Relaxed crystal structures

Rb2CaSnF6 (R-3), relaxed in r2SCAN:
{"group": "R-3", "cell": {"a": 6.483, "c": 15.46}, "sites": [["Rb", "6c", 0, 0, 0.2479], ["Ca", "3a", 0, 0, 0], ["Sn", "3b", 0, 0, 0.5], ["F", "18f", 0.0127, 0.446, 0.7492]]}

Rb2BaSnF6 (R3), relaxed in r2SCAN:
{"group": "R3", "cell": {"a": 6.855, "c": 15.267}, "sites": [["Ba", "3a", 0, 0, 0], ["Sn", "3a", 0, 0, 0.501], ["Rb", "3a", 0, 0, 0.2545], ["Rb", "3a", 0, 0, 0.7519], ["F", "9b", 0.1255, 0.3985, 0.0752], ["F", "9b", -0.0229, -0.2778, -0.1131]]}

Rb2GaAlF6 (Fm-3m), relaxed in r2SCAN:
{"group": "Fm-3m", "cell": {"a": 8.627}, "sites": [["Rb", "8c", 0.25, 0.25, 0.25], ["Ga", "4a", 0, 0, 0], ["Al", "4b", 0.5, 0.5, 0.5], ["F", "24e", 0.2893, 0, 0]]}

RbMg2GaF6 (R3m), relaxed in r2SCAN:
{"group": "R3m", "cell": {"a": 5.706, "c": 13.969}, "sites": [["Rb", "3a", 0, 0, 0], ["Ga", "3a", 0, 0, 0.52], ["Mg", "3a", 0, 0, 0.2472], ["Mg", "3a", 0, 0, 0.7503], ["F", "9b", 0.5059, -0.5059, -0.0084], ["F", "9b", 0.4996, -0.4996, 0.4978]]}

Rb3Sn2F7 (Fmm2), relaxed in r2SCAN:
{"group": "Fmm2", "cell": {"a": 22.206, "b": 7.562, "c": 6.431}, "sites": [["Rb", "4a", 0, 0, 0.53], ["Rb", "8d", 0.182, 0, 0.5136], ["Sn", "8d", 0.1016, 0, 0.0193], ["F", "4a", 0, 0, 0.9602], ["F", "8d", 0.1984, 0, -0.0576], ["F", "16e", 0.0978, 0.3173, 0.2811]]}

Cs3Sn2F7 (Fmm2), relaxed in r2SCAN:
{"group": "Fmm2", "cell": {"a": 22.899, "b": 7.435, "c": 6.817}, "sites": [["Cs", "4a", 0, 0, 0.53], ["Cs", "8d", 0.182, 0, 0.5296], ["Sn", "8d", 0.0983, 0, 0.0361], ["F", "4a", 0, 0, 0.957], ["F", "8d", 0.193, 0, -0.0177], ["F", "16e", 0.0988, 0.309, 0.3172]]}

RbBe2F5 (P31m), relaxed in r2SCAN:
{"group": "P31m", "cell": {"a": 4.872, "c": 5.252}, "sites": [["Rb", "1a", 0, 0, 0.593], ["Be", "2b", "1/3", "2/3", 0.1307], ["F", "2b", "1/3", "2/3", 0.4114], ["F", "3c", 0.4187, 0, 0.0156]]}

RbBe2F5 (P31m), relaxed in PBEsol:
{"group": "P31m", "cell": {"a": 4.879, "c": 5.361}, "sites": [["Rb", "1a", 0, 0, 0.593], ["Be", "2b", "1/3", "2/3", 0.1335], ["F", "2b", "1/3", "2/3", 0.4095], ["F", "3c", 0.419, 0, 0.0188]]}

RbSrBeF5 (P3m1), relaxed in r2SCAN:
{"group": "P3m1", "cell": {"a": 5.284, "c": 4.794}, "sites": [["Sr", "1a", 0, 0, 0], ["F", "1a", 0, 0, 0.5011], ["Be", "1b", "1/3", "2/3", 0.1653], ["F", "1b", "1/3", "2/3", 0.4775], ["Rb", "1c", "2/3", "1/3", 0.5358], ["F", "3d", 0.4912, -0.4912, 0.0438]]}

RbK(BF4)F (P3m1), relaxed in PBEsol:
{"group": "P3m1", "cell": {"a": 5.44, "c": 4.986}, "sites": [["K", "1a", 0, 0, 0], ["F", "1a", 0, 0, 0.5033], ["B", "1b", "1/3", "2/3", 0.151], ["F", "1b", "1/3", "2/3", 0.4279], ["Rb", "1c", "2/3", "1/3", 0.5306], ["F", "3d", 0.4744, -0.4744, 0.0519]]}

RbNa(BF4)F (P3m1), relaxed in PBEsol:
{"group": "P3m1", "cell": {"a": 5.307, "c": 4.54}, "sites": [["Na", "1a", 0, 0, 0], ["F", "1a", 0, 0, 0.5015], ["B", "1b", "1/3", "2/3", 0.1432], ["F", "1b", "1/3", "2/3", 0.4468], ["Rb", "1c", "2/3", "1/3", 0.5356], ["F", "3d", 0.4777, -0.4777, 0.035]]}

CsRb(BF4)F (P3m1), relaxed in PBEsol:
{"group": "P3m1", "cell": {"a": 5.685, "c": 5.295}, "sites": [["Rb", "1a", 0, 0, 0], ["F", "1a", 0, 0, 0.5035], ["B", "1b", "1/3", "2/3", 0.1428], ["F", "1b", "1/3", "2/3", 0.404], ["Cs", "1c", "2/3", "1/3", 0.5275], ["F", "3d", 0.4684, -0.4684, 0.0497]]}

RbBaBeF5 (P3m1), relaxed in r2SCAN:
{"group": "P3m1", "cell": {"a": 5.453, "c": 5.035}, "sites": [["Ba", "1a", 0, 0, 0], ["F", "1a", 0, 0, 0.502], ["Be", "1b", "1/3", "2/3", 0.1896], ["F", "1b", "1/3", "2/3", 0.4882], ["Rb", "1c", "2/3", "1/3", 0.5371], ["F", "3d", 0.4874, -0.4874, 0.073]]}
